Relaxed point defects in SnMg22Te24 (Amm2)

Each is one defect in a periodic cell, named by the atoms that it adds and removes. Nearby atoms may have rearranged, and its site needn't be the most stable one. Unless it was free, the lattice is the bulk crystal's, which may come from another functional.

One interstitial Ag atom (AgMg44Sn2Te48), relaxed in r2SCAN+rVV10 with the lattice free:
95
Lattice="0 9.0875 0 0 0 12.8516 27.2454 -13.6312 -19.2774" pbc="T T T"
Te 25.157 -9.069 -17.784
Te 25.063 -4.525 -17.702
Mg 24.975 -11.209 -16.155
Mg 24.975 -6.929 -16.155
Te 22.76 -6.745 -14.467
Te 22.76 -2.306 -14.467
Mg 22.689 -9.069 -12.962
Mg 18.192 -9.069 -12.847
Mg 18.171 -4.525 -12.838
Mg 22.768 -4.525 -12.766
Te 20.492 -9.069 -11.257
Te 24.99 -9.069 -11.271
Te 15.897 -4.525 -11.234
Te 20.443 -4.525 -11.233
Te 15.91 0.018 -11.244
Te 24.973 -4.525 -11.108
Mg 15.909 -6.8 -9.628
Mg 20.479 -6.798 -9.629
Mg 15.909 -2.251 -9.628
Mg 20.479 -2.252 -9.629
Mg 25.088 -11.362 -9.542
Mg 25.088 -6.776 -9.542
Te 22.747 -11.288 -8.02
Te 22.747 -6.85 -8.019
Te 13.626 -6.799 -8.029
Te 18.193 -6.802 -8.032
Te 13.626 -2.252 -8.029
Te 18.193 -2.248 -8.032
Mg 22.742 -4.525 -6.494
Mg 18.189 -9.069 -6.413
Mg 13.628 -4.525 -6.418
Mg 18.201 -4.525 -6.426
Mg 9.081 0.018 -6.412
Mg 13.628 0.018 -6.417
Mg 22.798 -9.069 -6.297
Te 20.446 -9.069 -4.79
Te 11.342 -4.525 -4.818
Te 15.916 -4.525 -4.823
Te 20.496 -4.525 -4.834
Te 6.809 0.018 -4.808
Te 11.355 0.018 -4.808
Te 15.905 0.018 -4.816
Mg 15.906 -6.796 -3.208
Mg 20.463 -6.788 -3.204
Mg 6.773 -2.255 -3.203
Mg 11.344 -2.256 -3.202
Mg 15.906 -2.254 -3.208
Mg 20.463 -2.263 -3.204
Mg 6.773 2.291 -3.203
Mg 11.344 2.293 -3.202
Te 13.627 -6.796 -1.604
Te 18.184 -6.792 -1.601
Te 9.059 -2.259 -1.606
Te 13.627 -2.255 -1.604
Te 18.184 -2.258 -1.601
Te 4.505 2.343 -1.594
Te 9.059 2.295 -1.606
Te 4.505 6.781 -1.594
Mg 4.51 0.018 -0.068
Mg 9.064 -4.525 0.013
Mg 13.624 -4.525 0.009
Mg 9.052 0.018 0
Mg 13.625 0.018 0.007
Mg 4.455 4.562 0.129
Te 2.096 4.562 1.493
Te 11.347 -4.525 1.61
Te 2.189 0.018 1.576
Te 6.756 0.018 1.592
Te 11.336 0.018 1.603
Te 6.806 4.562 1.636
Mg 2.278 2.422 3.122
Mg 2.278 6.702 3.122
Mg 11.346 -2.253 3.218
Mg 6.789 -2.244 3.222
Mg 6.789 2.281 3.222
Mg 11.346 2.289 3.218
Te 4.493 -2.201 4.811
Te 9.068 -2.249 4.825
Te 0.004 2.149 4.812
Te 4.493 2.238 4.811
Te 9.068 2.285 4.825
Te 0.004 6.975 4.812
Sn 0.004 4.562 6.275
Mg 4.563 4.562 6.315
Mg 9.061 -4.525 6.43
Mg 4.485 0.018 6.511
Ag 0.004 0.018 6.626
Te 2.263 4.562 8.007
Te 6.761 4.562 8.021
Te 2.28 0.018 8.169
Mg 2.165 2.269 9.736
Mg 2.165 6.855 9.736
Te 0.004 2.753 11.438
Te 0.004 6.371 11.438
Sn 0.004 0.018 12.51
